Relaxed structures: amorphous SiO2/HfO2 with an oxide layer of 75% Pa and 25% Zr

Each slab has the added oxide between SiO2 below and HfO2 above. Learned potentials melted, quenched and relaxed it. DFT then relaxed only its middle, for up to 12 steps.

A slab (Hf24O115Pa6Si24Zr2), relaxed in r2SCAN:
171
Lattice="10.5 0 0 0 10.5 0 0 0 30" pbc="T T F"
O 4.05 3.231 5.359
O 6.595 4.036 5.431
O 1.349 4.02 5.611
O 7.47 6.649 5.622
O 6.12 1.372 5.768
O 3.249 5.728 5.841
O 5.039 7.69 5.777
Si 5.555 2.891 5.943
O 9.084 4.483 6.03
O 6.96 9.418 5.978
Si 2.902 4.169 6.091
Si 7.578 5.099 6.196
Si 6.583 7.89 6.258
O 8.576 0.774 6.45
Si 0.034 3.964 6.596
Si 3.808 7.034 6.606
Si 7.029 0.372 6.704
O 2.605 8.134 6.715
O 0.534 10.145 6.947
O 0.008 2.388 6.983
Si 9.966 0.881 7.26
O 5.448 2.96 7.55
Si 1.488 8.949 7.601
O 2.979 3.756 7.682
O 6.995 5.216 7.731
O 0.316 5.029 7.787
O 6.71 7.757 7.882
O 4.504 6.445 7.98
O 0.514 7.755 8.157
O 6.599 0.377 8.329
Si 6.077 6.374 8.449
Si 4.164 3.02 8.507
O 2.411 9.719 8.687
O 9.461 0.794 8.79
Si 0.559 6.25 8.798
O 3.743 1.508 8.915
Si 7.854 0.781 9.376
Si 2.62 0.582 9.48
O 1.995 5.966 9.509
O 1.276 1.449 9.798
O 4.851 3.529 9.91
O 7.279 2.169 10.009
O 9.903 6.162 9.964
O 6.09 6.47 10.081
O 7.955 10.134 10.5
Si 5.936 2.676 10.834
O 2.732 0.134 11.089
Si 2.282 6.158 11.105
O 5.132 8.853 11.067
O 0.107 9.985 11.064
Si 1.129 0.704 11.262
O 3.771 6.665 11.323
Si 5.28 7.242 11.293
Si 10.058 6.825 11.442
O 5.22 1.41 11.544
O 1.124 7.26 11.534
Si 9.087 9.64 11.535
O 9.017 8.033 11.616
O 6.457 3.664 12.002
O 2.025 4.845 12.024
Zr 4.567 10.217 12.349
O 0.889 1.581 12.543
O 9.755 5.837 12.719
O 5.895 7.128 12.797
O 8.862 10.335 12.949
O 8.739 2.7 13.047
Si 7.296 3.39 13.363
O 3.064 9.69 13.553
O 7.614 4.862 13.97
O 5.838 9.881 14.021
Pa 9.919 1.337 14.135
Pa 1.608 4.853 14.142
Si 8.88 5.828 14.123
O 1.863 6.855 14.118
O 6.483 2.424 14.394
O 8.383 7.359 14.541
Hf 6.051 7.851 14.644
O 0.418 9.915 14.77
O 0.899 2.976 14.933
Hf 2.252 8.62 14.945
O 3.436 4.731 15.093
O 9.963 5.253 15.186
O 8.456 0.116 15.426
O 4.146 7.732 15.434
Hf 9.37 8.826 15.601
O 6.209 6.22 15.74
Pa 6.396 0.756 15.761
O 9.009 2.493 15.88
O 4.249 0.695 16.196
O 0.574 7.853 16.177
O 6.762 8.954 16.501
Pa 4.464 5.788 16.674
Pa 10.313 3.581 16.916
O 2.394 9.443 16.921
Si 3.038 0.433 17.205
O 1.418 4.905 17.172
O 1.846 1.521 17.363
O 5.606 4.397 17.612
O 9.295 8.924 17.627
O 6.661 1.326 17.707
Hf 0.762 8.608 18.038
O 8.983 4.515 18.377
O 5.805 6.894 18.376
O 3.24 6.465 18.538
Hf 7.239 8.606 18.468
O 3.506 0.306 18.785
O 9.022 1.905 18.86
Zr 7.081 5.134 18.867
O 0.722 3.287 19.001
O 8.197 6.954 19.048
O 0.704 7.068 19.238
Si 7.356 1.558 19.27
O 3.278 3.413 19.271
Hf 1.83 5.061 19.272
O 0.734 10.228 19.28
O 7.772 10.369 19.382
Hf 1.856 1.667 19.477
O 6.88 3.197 19.563
O 5.713 8.859 19.95
O 5.796 1.31 20.208
Pa 4.456 6.958 20.271
Hf 9.564 0.119 20.438
Hf 9.569 3.348 20.36
O 5.614 5.142 20.438
Hf 4.876 3.196 20.459
Hf 9.611 6.703 20.502
Hf 4.467 10.351 20.512
O 0.351 5.035 20.669
O 0.39 1.718 20.875
O 8.334 5.112 20.924
O 3.053 5.421 20.943
O 3.259 8.672 20.92
O 9.03 8.657 20.91
O 3.291 1.58 21.008
O 8.266 1.686 21.043
O 4.369 3.41 22.611
O 9.618 3.411 22.605
O 4.367 6.908 22.604
O 9.616 6.909 22.599
O 4.372 10.413 22.61
O 9.62 10.414 22.603
O 1.839 3.411 22.805
O 7.088 3.408 22.803
O 1.835 6.911 22.794
O 7.087 6.91 22.793
O 1.842 10.413 22.804
O 7.089 10.409 22.801
Hf 2.955 1.662 23.095
Hf 8.204 1.66 23.088
Hf 2.953 5.162 23.088
Hf 8.203 5.16 23.082
Hf 2.953 8.66 23.086
Hf 8.203 8.659 23.08
Hf 0.364 3.41 24.194
Hf 5.616 3.409 24.196
Hf 0.364 6.91 24.186
Hf 5.616 6.908 24.188
Hf 0.366 10.409 24.191
Hf 5.617 10.407 24.195
O 1.509 1.661 24.618
O 4.318 1.663 24.574
O 6.761 1.657 24.614
O 9.567 1.662 24.565
O 1.508 5.163 24.612
O 4.317 5.163 24.566
O 6.761 5.161 24.61
O 9.565 5.165 24.561
O 1.51 8.657 24.61
O 4.319 8.658 24.561
O 6.762 8.656 24.61
O 9.568 8.661 24.556

A slab (Hf24O115Pa6Si24Zr2), relaxed in r2SCAN:
171
Lattice="10.5 0 0 0 10.5 0 0 0 30" pbc="T T F"
O 5.556 5.339 5.482
O 2.915 6.08 5.509
O 3.831 10.454 5.521
O 4.749 7.971 5.603
O 6.627 9.704 5.625
O 1.243 9.675 5.756
O 7.293 3.114 6.034
Si 4.431 6.442 5.987
O 9.223 9.119 6.024
O 1.045 4.351 6.143
O 0.517 7.113 6.141
Si 5.069 9.499 6.061
Si 2.395 0.167 6.32
O 1.891 1.73 6.375
O 9.864 2.401 6.446
Si 1.555 5.878 6.398
Si 6.113 4.17 6.48
Si 0.204 8.68 6.533
Si 7.862 9.688 6.702
Si 0.844 2.901 6.879
Si 8.362 2.306 7.012
O 4.822 3.277 6.953
O 8.015 0.734 7.191
O 4.457 6.346 7.602
O 5.171 9.845 7.66
O 6.718 4.893 7.819
O 2.683 10.059 7.806
O 7.599 8.615 7.917
O 1.917 5.953 7.98
O 0.293 8.938 8.14
Si 4.509 2.993 8.532
O 8.348 3.036 8.482
O 0.941 3.118 8.492
Si 4.021 10.445 8.642
O 3.85 1.557 8.731
Si 3.371 5.82 8.664
Si 7.117 3.914 9.063
O 3.652 4.265 9.082
O 5.888 2.926 9.389
Si 7.565 8.663 9.524
Si 0.152 8.714 9.745
O 3.995 9.61 9.994
O 6.903 10.067 10.048
Si 0.916 3.122 10.107
O 3.193 6.532 10.119
O 6.712 7.404 10.124
O 9.075 8.673 10.084
O 0.762 7.33 10.321
O 7.432 4.862 10.359
O 0.81 10.016 10.446
O 9.948 2.613 10.574
O 1.246 4.644 10.604
O 1.88 1.958 10.786
Si 1.751 6.179 10.907
Si 7.101 6.217 11.227
Si 1.398 0.566 11.536
Si 7.002 0.038 11.618
O 8.13 1.129 11.859
Pa 4.365 9.109 11.931
Si 9.459 2.056 12.019
O 5.481 0.413 12.055
O 8.366 6.809 12.076
O 5.89 6.064 12.311
O 2.596 10.288 12.325
O 7.085 9.082 12.381
O 2.048 6.325 12.471
O 0.178 1.04 12.559
O 9.233 3.32 12.928
Si 8.186 8.062 13.146
O 9.451 8.959 13.516
O 4.173 8.174 13.647
O 3.8 4.51 14.258
Hf 1.688 5.438 14.253
O 10.255 5.743 14.258
Zr 5.738 5.996 14.379
O 7.274 7.427 14.364
Hf 9.267 4.114 14.756
O 7.253 4.808 14.978
O 8.686 1.825 15.055
O 0.922 3.71 15.137
O 7.496 9.994 15.066
Pa 9.897 10.427 15.242
O 5.427 2.401 15.266
Si 4.302 3.539 15.506
Zr 3.197 8.668 15.476
O 1.264 9.177 15.548
O 2.199 6.636 15.68
O 5.121 7.327 15.927
O 0.849 1.334 16.04
Hf 6.947 1.284 16.032
O 9.498 8.275 16.201
O 3.919 10.29 16.153
O 3.061 2.933 16.348
O 5.055 4.792 16.33
Si 1.43 2.802 16.424
Pa 7.352 8.475 16.582
O 9.119 4.068 16.75
O 8.821 0.054 17.128
Hf 0.78 7.723 17.13
Hf 7.093 4.61 17.155
O 7.835 6.493 17.315
O 6.27 10.263 17.305
O 7.287 2.628 17.45
O 2.938 8.204 17.498
Hf 4.354 6.493 17.772
O 0.942 3.334 17.888
O 0.229 6.023 18.048
Pa 4.271 10.124 18.322
Hf 9.308 2.948 18.491
O 5.727 5.261 18.607
O 5.351 8.064 18.593
O 10.458 1.205 18.694
O 10.422 8.524 18.723
O 7.945 8.501 18.788
O 5.017 1.415 18.881
O 2.897 5.842 18.9
Hf 9.14 6.782 19.121
O 8.22 4.604 19.17
O 2.46 10.468 19.245
Hf 9.131 10.211 19.289
O 8.157 1.658 19.575
Pa 1.402 4.925 19.993
Pa 1.357 1.407 20.241
O 2.53 3.223 20.293
Hf 6.371 1.298 20.385
Hf 6.516 5.049 20.447
Hf 6.477 8.331 20.401
O 10.434 3.232 20.474
O 7.765 6.716 20.611
O 10.45 6.333 20.676
O 5.124 10.024 20.675
O 7.62 10.039 20.659
O 10.44 10.363 20.847
O 5.732 3.188 20.852
O 5.255 6.614 20.895
O 1.169 1.388 22.497
O 6.418 1.388 22.495
O 1.17 4.888 22.5
O 6.42 4.89 22.497
O 1.173 8.383 22.502
O 6.42 8.386 22.498
O 3.892 1.396 22.691
O 9.141 1.387 22.69
O 3.89 4.899 22.693
O 9.142 4.891 22.694
O 3.892 8.393 22.693
O 9.144 8.388 22.693
Hf 5.007 3.147 22.979
Hf 10.257 3.139 22.98
Hf 5.009 6.645 22.982
Hf 10.261 6.64 22.985
Hf 5.007 10.144 22.979
Hf 10.258 10.139 22.98
Hf 2.421 1.394 24.081
Hf 7.669 1.387 24.08
Hf 2.421 4.895 24.085
Hf 7.672 4.889 24.082
Hf 2.424 8.392 24.086
Hf 7.673 8.388 24.082
O 1.125 3.145 24.455
O 3.568 3.146 24.506
O 6.375 3.143 24.454
O 8.817 3.136 24.503
O 1.13 6.639 24.461
O 3.573 6.647 24.512
O 6.38 6.64 24.456
O 8.822 6.64 24.51
O 1.126 10.144 24.455
O 3.568 10.146 24.504
O 6.374 10.142 24.454
O 8.817 10.138 24.504

A slab (Hf24O115Pa6Si24Zr2), relaxed in r2SCAN:
171
Lattice="10.5 0 0 0 10.5 0 0 0 29" pbc="T T F"
O 7.792 6.409 5.018
O 9.318 0.576 5.131
O 5.131 6.697 5.126
O 4.4 3.028 5.208
O 6.5 4.325 5.171
O 0.735 9.336 5.155
O 9.634 3.344 5.301
O 1.735 3.892 5.393
O 2.828 7.731 5.415
O 7.236 1.981 5.456
O 10.344 5.91 5.509
Si 6.416 5.857 5.592
Si 8.843 1.992 5.791
Si 5.953 2.95 5.772
O 9.013 8.357 5.771
Si 0.259 4.372 5.912
Si 9.833 9.723 5.867
Si 9.035 6.769 5.973
Si 2.049 9.017 6.013
Si 3.193 3.701 6.121
O 2.794 10.474 6.12
Si 3.943 6.858 6.228
O 3.531 5.275 6.602
O 3.059 2.506 7.243
O 6.294 5.914 7.222
O 9.304 1.963 7.36
O 5.747 2.725 7.361
Si 2.815 0.906 7.473
O 0.318 4.396 7.539
O 8.743 6.346 7.546
O 4.352 7.884 7.464
O 1.593 8.544 7.495
O 9.842 10.011 7.468
Si 10.226 0.905 8.194
O 1.346 0.961 8.164
Si 7.461 5.685 8.324
O 3.918 0.04 8.358
O 7.516 4.09 8.641
O 1.772 6.176 8.739
Si 4.16 8.948 8.694
Si 6.514 2.843 8.787
Si 1.567 7.774 8.912
Si 0.821 4.875 9.007
O 7.245 1.451 9.07
O 7.116 6.651 9.545
O 5.509 9.005 9.535
O 2.929 8.35 9.639
O 9.703 0.854 9.719
O 0.203 7.976 9.785
O 10.054 5.409 9.892
O 1.587 3.783 9.953
O 5.703 3.178 10.133
Si 8.194 0.998 10.309
Si 10.169 6.765 10.797
O 7.531 10.1 10.817
O 3.854 4.647 10.905
Si 6.057 9.467 10.979
O 3.161 1.954 11.128
Si 7.145 6.761 11.148
Si 2.648 3.536 11.185
Si 5.364 4.196 11.338
O 8.724 6.944 11.534
O 8.218 1.987 11.565
O 6.419 5.397 11.626
O 6.287 8.023 11.729
O 4.986 10.475 11.69
O 0.884 6.644 11.849
O 2.449 9.925 11.951
Si 3.511 0.656 12.064
O 2.285 3.817 12.74
O 5.21 3.49 12.789
Pa 2.372 7.929 12.758
O 3.44 1.131 13.642
O 8.334 9.731 13.648
Pa 8.142 1.449 13.69
O 3.4 6.445 13.886
O 0.97 8.102 14.137
O 7.871 3.615 14.268
Pa 3.831 3.968 14.334
O 6.218 1.132 14.431
O 10.017 2.139 14.418
O 3.519 9.091 14.373
Si 3.083 0.117 14.932
O 6.12 7.572 14.927
O 9.162 6.818 15.031
Pa 9.418 4.517 15.135
Pa 7.846 8.636 15.303
O 1.542 0.22 15.391
O 2.462 3.252 15.566
Hf 4.246 7.413 15.642
O 8.295 0.79 15.81
O 5.404 3.228 15.912
O 0.752 5.347 16.027
O 4.403 5.457 16.013
Zr 0.488 7.413 16.006
O 4.085 0.464 16.136
Zr 10.412 1.073 16.281
O 2.362 7.961 16.535
O 9.745 9.039 16.499
Pa 6.056 1.26 16.556
O 6.357 9.539 16.65
O 10.031 3.107 16.774
O 8.389 5.001 16.868
Hf 1.649 3.735 17.397
Hf 4.994 4.312 17.685
O 4.476 7.644 17.695
O 1.299 1.799 17.867
O 9.56 0.582 18.106
O 7.471 2.459 18.146
O 4.597 2.334 18.151
O 3.163 4.636 18.247
O 0.401 7.356 18.177
O 7.737 7.985 18.324
Hf 8.904 3.849 18.401
Hf 2.541 8.375 18.572
Hf 5.79 8.82 18.582
Hf 9.587 9.04 18.701
O 0.476 4.49 18.813
O 6.387 5.189 18.825
O 6.231 0.236 18.902
O 1.089 9.721 19.098
O 3.896 9.777 19.18
Hf 0.533 1.088 19.707
Hf 4.237 1.236 19.79
Hf 7.722 1.221 19.848
Hf 7.478 6.511 19.817
O 8.969 5.175 19.906
Hf 0.39 6.186 19.883
O 9.411 2.433 20.134
O 2.174 7.274 20.149
O 2.373 1.939 20.256
O 9.417 7.601 20.292
O 5.968 7.8 20.295
O 9.12 10.248 20.256
O 5.913 2.195 20.429
O 0.595 1.111 21.963
O 4.092 1.112 21.963
O 7.593 1.113 21.965
O 0.595 6.363 21.955
O 4.095 6.364 21.955
O 7.596 6.364 21.957
O 7.598 8.892 22.149
O 0.595 3.638 22.153
O 4.092 3.638 22.15
O 7.593 3.64 22.153
O 0.594 8.89 22.153
O 4.1 8.891 22.152
Hf 2.343 2.521 22.445
Hf 5.842 2.524 22.442
Hf 9.343 2.523 22.444
Hf 2.347 7.775 22.436
Hf 5.848 7.775 22.436
Hf 9.345 7.774 22.439
Hf 0.596 5.111 23.54
Hf 4.094 5.111 23.538
Hf 7.595 5.111 23.54
Hf 0.595 10.358 23.547
Hf 4.097 10.358 23.546
Hf 7.596 10.359 23.546
O 2.342 1.151 23.921
O 5.84 1.156 23.919
O 9.347 1.154 23.919
O 2.343 6.404 23.908
O 5.845 6.406 23.91
O 9.347 6.404 23.912
O 2.345 3.961 23.97
O 5.842 3.966 23.965
O 9.344 3.963 23.968
O 2.347 9.209 23.966
O 5.85 9.212 23.968
O 9.343 9.21 23.971

A slab (Hf24O115Pa6Si24Zr2), relaxed in r2SCAN:
171
Lattice="10.5 0 0 0 10.5 0 0 0 30" pbc="T T F"
O 3.676 7.601 5.405
O 3.082 10.198 5.538
O 5.307 5.463 5.62
O 2.122 2.226 5.701
O 2.661 4.949 5.695
O 0.123 4.007 5.896
O 5.762 9.239 5.911
Si 3.829 6.07 6.002
O 0.396 0.261 6.129
O 7.292 7.121 6.145
Si 4.127 9.036 6.084
O 7.866 4.524 6.153
O 8.358 9.813 6.208
Si 1.979 0.696 6.277
O 8.884 2.026 6.254
Si 1.704 3.715 6.258
Si 6.698 5.622 6.5
Si 9.169 3.607 6.579
Si 7.172 8.71 6.577
Si 9.377 0.523 6.707
O 3.804 6.419 7.584
O 4.008 9.13 7.7
O 2.336 0.606 7.872
O 1.901 3.538 7.86
O 6.119 5.39 8.052
O 9.402 3.874 8.164
O 7.287 8.563 8.211
O 9.405 0.626 8.334
O 8.967 6.445 8.447
Si 3.455 10.267 8.696
Si 4.685 5.792 8.775
Si 9.754 5.168 9.069
O 0.86 5.498 9.121
Si 8.414 7.812 9.122
O 4.608 0.813 9.218
Si 2.048 4.363 9.246
O 9.738 8.736 9.299
O 3.647 4.694 9.379
Si 9.684 10.311 9.679
O 4.982 6.78 10.019
O 2.847 9.464 9.951
O 0.533 0.312 10.416
O 7.736 7.523 10.524
O 1.678 3.622 10.622
O 9.253 4.884 10.616
O 8.47 10.479 10.747
Si 4.798 1.155 10.801
O 6.207 1.844 11.089
O 3.574 2.058 11.293
Si 3.304 9.364 11.49
Si 4.702 6.839 11.614
O 4.66 10.24 11.642
Si 2.34 2.888 11.909
O 3.456 7.832 11.95
Si 0.855 0.376 12.01
Si 7.511 7.523 12.098
Si 8.769 4.752 12.173
O 4.379 5.43 12.25
O 7.531 3.693 12.293
O 1.181 1.879 12.426
O 5.946 7.473 12.387
O 2.08 9.876 12.414
Si 8.571 10.316 12.365
Si 6.812 2.266 12.55
O 8.29 6.248 12.699
O 8.004 8.873 12.821
O 10.11 10.299 12.815
O 7.871 1.097 13.018
O 2.755 3.815 13.134
O 9.837 4.31 13.288
O 5.711 2.185 13.692
Si 3.78 4.942 13.686
O 0.394 7.504 14.196
O 3.044 1.495 14.359
O 2.834 6.02 14.478
O 5.004 4.603 14.664
O 4.006 9.346 14.653
Pa 2.242 8.356 14.814
O 9.94 1.809 14.911
Pa 4.738 0.883 15.221
Zr 9.513 3.84 15.211
O 1.3 10.053 15.334
O 7.857 5.122 15.408
O 9.026 9.422 15.389
Pa 9.229 7.306 15.497
Hf 1.449 1.523 15.644
O 1.261 3.576 15.655
O 6.586 0.165 15.841
Pa 8.611 0.723 16.247
Hf 6.159 4.218 16.232
O 10.32 5.444 16.195
O 7.869 2.796 16.265
O 5.293 2.467 16.649
Pa 1.989 5.359 16.589
O 7.412 7.602 16.585
O 3.147 7.503 16.715
O 0.293 7.807 16.834
O 3.032 1.39 16.935
O 3.788 4.514 17.102
O 0.149 1.479 17.337
Hf 3.738 2.712 18.256
O 8.211 0.946 18.431
O 6.025 4.162 18.408
O 1.758 3.94 18.491
O 5.321 6.602 18.478
O 1.861 6.469 18.586
O 8.994 6.46 18.564
Pa 7.146 7.75 18.617
O 5.292 9.175 18.625
Hf 3.611 7.852 18.674
O 8.993 9.043 18.651
O 1.889 9.065 18.769
O 9.017 3.577 18.896
Hf 0.166 7.787 18.899
Hf 0.347 2.539 19.022
O 5.168 1.612 19.21
Zr 7.144 2.55 19.154
O 2.308 1.624 19.448
Hf 5.383 5.281 20.122
Hf 1.967 5.215 20.217
Hf 8.974 5.186 20.189
Hf 1.784 10.391 20.247
Hf 5.495 10.417 20.233
Hf 8.817 10.406 20.191
O 10.468 1.062 20.296
O 7.165 6.351 20.325
O 3.654 6.534 20.339
O 3.749 3.936 20.407
O 0.188 6.359 20.429
O 7.121 9.101 20.592
O 7.202 1.141 20.666
O 0.29 3.864 20.709
O 7.126 3.877 20.72
O 0.11 9.086 20.664
O 3.663 9.484 20.651
O 1.917 5.043 22.335
O 5.42 5.046 22.337
O 8.909 5.044 22.339
O 1.915 10.291 22.331
O 5.415 10.294 22.325
O 8.906 10.293 22.327
O 1.92 2.514 22.524
O 5.417 2.517 22.529
O 8.915 2.518 22.527
O 1.919 7.764 22.526
O 5.421 7.764 22.529
O 8.918 7.764 22.526
Hf 0.168 3.631 22.816
Hf 3.668 3.631 22.817
Hf 7.166 3.634 22.82
Hf 0.167 8.879 22.812
Hf 3.671 8.878 22.81
Hf 7.168 8.88 22.811
Hf 1.918 1.042 23.914
Hf 5.416 1.04 23.913
Hf 8.914 1.043 23.913
Hf 1.919 6.294 23.918
Hf 5.42 6.293 23.923
Hf 8.917 6.294 23.922
O 0.169 2.187 24.336
O 3.665 2.186 24.343
O 7.166 2.189 24.343
O 0.169 4.997 24.29
O 3.668 4.996 24.292
O 7.165 4.997 24.301
O 0.168 7.44 24.341
O 3.669 7.438 24.341
O 7.171 7.442 24.345
O 0.16 10.246 24.283
O 3.67 10.244 24.283
O 7.163 10.247 24.285

A slab (Hf24O115Pa6Si24Zr2), relaxed in r2SCAN:
171
Lattice="10.5 0 0 0 10.5 0 0 0 30" pbc="T T F"
O 2.317 4.683 5.341
O 4.77 3.497 5.534
O 10.159 4.002 5.504
O 4.715 6.122 5.612
O 7.372 3.883 5.893
Si 3.841 4.795 5.934
O 1.594 2.268 6.115
Si 1.159 3.825 6.13
O 6.919 7.622 6.145
O 6.469 1.469 6.367
Si 6.066 3.047 6.418
O 2.811 0.039 6.487
Si 8.874 3.632 6.455
O 8.157 9.908 6.488
Si 5.41 7.195 6.622
O 8.982 2.022 6.749
O 4.389 8.449 6.69
O 9.612 7.793 6.902
Si 7.846 0.887 7.044
Si 8.081 8.376 7.029
Si 2.26 1.358 7.264
Si 3.17 9.232 7.381
O 3.602 4.779 7.533
O 1.856 8.238 7.547
O 1.033 4.197 7.716
O 8.996 4.578 7.778
O 5.712 3.369 7.99
Si 0.318 7.854 8.023
O 3.384 2.216 8.076
O 5.585 6.609 8.137
O 1.217 0.791 8.366
Si 4.162 3.597 8.475
O 7.768 0.681 8.63
Si 10.361 4.846 8.63
O 7.567 8.204 8.589
O 0.245 6.421 8.796
O 3.718 9.927 8.757
O 10.392 9.069 8.999
Si 6.118 7.759 9.419
Si 4.042 0.76 9.512
Si 0.486 10.461 9.546
O 4.521 7.952 9.572
O 5.521 1.233 9.707
Si 6.899 0.326 9.966
O 3.859 3.773 10.039
O 9.965 1.063 10.102
O 10.293 4.172 10.077
O 6.407 9.358 10.298
O 3.122 1.337 10.665
O 6.597 6.749 10.706
O 1.292 9.962 10.898
O 7.644 1.079 11.231
Si 3.248 2.874 11.268
Si 9.217 1.244 11.525
O 1.744 3.3 11.621
Si 0.224 3.846 11.592
O 9.705 2.677 12.139
Si 5.855 6.798 12.119
O 4.319 7.421 12.107
O 0.243 7.876 12.094
Si 0.46 9.474 12.204
O 9.705 10.463 12.448
O 4.225 2.898 12.529
O 0.179 5.19 12.479
O 5.65 5.344 12.928
Si 0.406 6.632 13.174
O 6.691 7.755 13.198
Hf 3.315 8.248 13.488
O 1.443 9.653 13.527
O 1.895 6.797 13.847
O 4.255 10.032 13.873
O 9.709 6.862 14.238
Pa 4.857 3.944 14.29
O 2.536 3.776 14.652
O 4.647 7.505 14.834
Si 6.295 7.779 14.767
O 6.783 3.605 15.235
Si 1.359 9.968 15.182
O 8.757 1.328 15.287
O 6.63 9.297 15.394
O 2.223 0.811 15.456
O 4.416 2.232 15.539
O 7.106 6.692 15.623
O 2.526 8.881 15.628
Pa 4.466 10.446 15.82
O 10.441 9.826 15.879
Zr 9.08 6.585 16.048
O 9.363 4.617 16.198
O 4.168 5.118 16.178
Zr 8.283 10.196 16.335
Pa 2.248 2.897 16.388
Pa 8.283 2.919 16.487
Pa 2.918 6.682 16.649
O 0.629 7.332 16.561
O 0.401 2.075 16.907
O 6.838 1.176 16.989
O 1.585 4.896 17.102
O 8.697 8.347 17.112
O 4.553 8.524 17.212
O 4.127 0.64 17.714
Pa 0.111 8.46 18.235
O 9.199 0.095 18.306
O 9.555 6.362 18.469
O 6.957 3.314 18.598
O 4.235 6.42 18.65
O 4.409 3.223 18.655
O 9.592 3.256 18.685
O 1.45 10.256 18.681
Hf 5.665 1.52 18.77
O 1.706 3.034 18.839
O 6.806 6.537 18.764
O 1.684 6.808 18.751
Hf 0.252 1.476 18.94
Hf 0.434 4.891 18.929
Hf 5.589 8.206 18.852
O 6.513 10.027 18.87
Hf 5.522 4.875 19.146
O 9.315 8.487 20.044
O 4.088 8.548 20.133
Hf 8.266 6.645 20.199
Hf 8.084 10.18 20.189
O 4.116 1.241 20.268
Hf 3.088 3.048 20.286
Hf 8.275 3.207 20.277
Hf 2.94 6.71 20.301
Hf 2.764 10.15 20.265
O 9.344 1.395 20.46
O 9.4 4.942 20.525
O 6.818 1.49 20.576
O 4.142 4.868 20.612
O 1.604 4.965 20.623
O 1.568 1.387 20.719
O 6.844 4.859 20.716
O 6.884 8.327 20.717
O 1.639 8.424 20.752
O 2.738 3.157 22.361
O 7.989 3.155 22.364
O 2.734 6.665 22.359
O 7.986 6.654 22.363
O 7.991 10.149 22.365
O 2.74 10.156 22.357
O 0.213 3.158 22.553
O 5.465 3.156 22.558
O 0.209 6.658 22.553
O 5.461 6.656 22.555
O 0.214 10.157 22.552
O 5.466 10.155 22.558
Hf 1.331 1.407 22.842
Hf 1.327 4.909 22.844
Hf 6.578 4.908 22.849
Hf 1.33 8.407 22.841
Hf 6.579 8.405 22.848
Hf 6.581 1.405 22.851
Hf 3.993 3.155 23.945
Hf 9.245 3.155 23.946
Hf 3.99 6.657 23.944
Hf 9.243 6.656 23.945
Hf 3.993 10.154 23.943
Hf 9.248 10.153 23.944
O 2.702 1.408 24.314
O 7.954 1.407 24.32
O 2.698 4.911 24.314
O 7.952 4.908 24.319
O 2.701 8.412 24.315
O 7.952 8.405 24.321
O 5.142 1.405 24.371
O 10.394 1.404 24.366
O 5.139 4.906 24.371
O 10.392 4.906 24.368
O 5.141 8.404 24.371
O 10.394 8.406 24.368
